Relaxed crystal structures

Cs2AgBiCl6 (Fm-3m), relaxed in r2SCAN+rVV10:
{"group": "Fm-3m", "cell": {"a": 10.719}, "sites": [["Cs", "8c", 0.25, 0.25, 0.25], ["Bi", "4a", 0, 0, 0], ["Ag", "4b", 0.5, 0.5, 0.5], ["Cl", "24e", 0.2514, 0, 0]]}

Cs2BiCuCl6 (Fm-3m), relaxed in r2SCAN+rVV10:
{"group": "Fm-3m", "cell": {"a": 10.409}, "sites": [["Cs", "8c", 0.25, 0.25, 0.25], ["Bi", "4a", 0, 0, 0], ["Cu", "4b", 0.5, 0.5, 0.5], ["Cl", "24e", 0.261, 0, 0]]}

CuCl (Fm-3m), relaxed in r2SCAN+rVV10:
{"group": "Fm-3m", "cell": {"a": 5.048}, "sites": [["Cu", "4a", 0, 0, 0], ["Cl", "4b", 0.5, 0.5, 0.5]]}

Cs2KBiCl6 (Fm-3m), relaxed in r2SCAN+rVV10:
{"group": "Fm-3m", "cell": {"a": 11.206}, "sites": [["Cs", "8c", 0.25, 0.25, 0.25], ["Bi", "4a", 0, 0, 0], ["K", "4b", 0.5, 0.5, 0.5], ["Cl", "24e", 0.2398, 0, 0]]}

CsBiCl6 (Fm-3m), relaxed in r2SCAN+rVV10:
{"group": "Fm-3m", "cell": {"a": 11.769}, "sites": [["Bi", "4a", 0, 0, 0], ["Cs", "4b", 0.5, 0.5, 0.5], ["Cl", "24e", 0.2113, 0, 0]]}

Cs2BiCuCl6 (R-3m), relaxed in r2SCAN+rVV10:
{"group": "R-3m", "cell": {"a": 7.38, "c": 36.582}, "sites": [["Bi", "3a", 0, 0, 0], ["Bi", "3b", 0, 0, 0.5], ["Cu", "6c", 0, 0, 0.4119], ["Cs", "6c", 0, 0, 0.1253], ["Cs", "6c", 0, 0, 0.2915], ["Cl", "18h", 0.1673, -0.1673, 0.4552], ["Cl", "18h", 0.1599, -0.1599, 0.6237]]}

Cs2BiCuCl6 (P63mc), relaxed in r2SCAN+rVV10:
{"group": "P6_3mc", "cell": {"a": 7.386, "c": 12.202}, "sites": [["Cs", "2a", 0, 0, 0.99], ["Cs", "2b", "1/3", "2/3", 0.2402], ["Bi", "2b", "1/3", "2/3", 0.6103], ["Cu", "2b", "1/3", "2/3", 0.8728], ["Cl", "6c", 0.1674, -0.1674, 0.747], ["Cl", "6c", 0.5082, -0.5082, 0.4846]]}
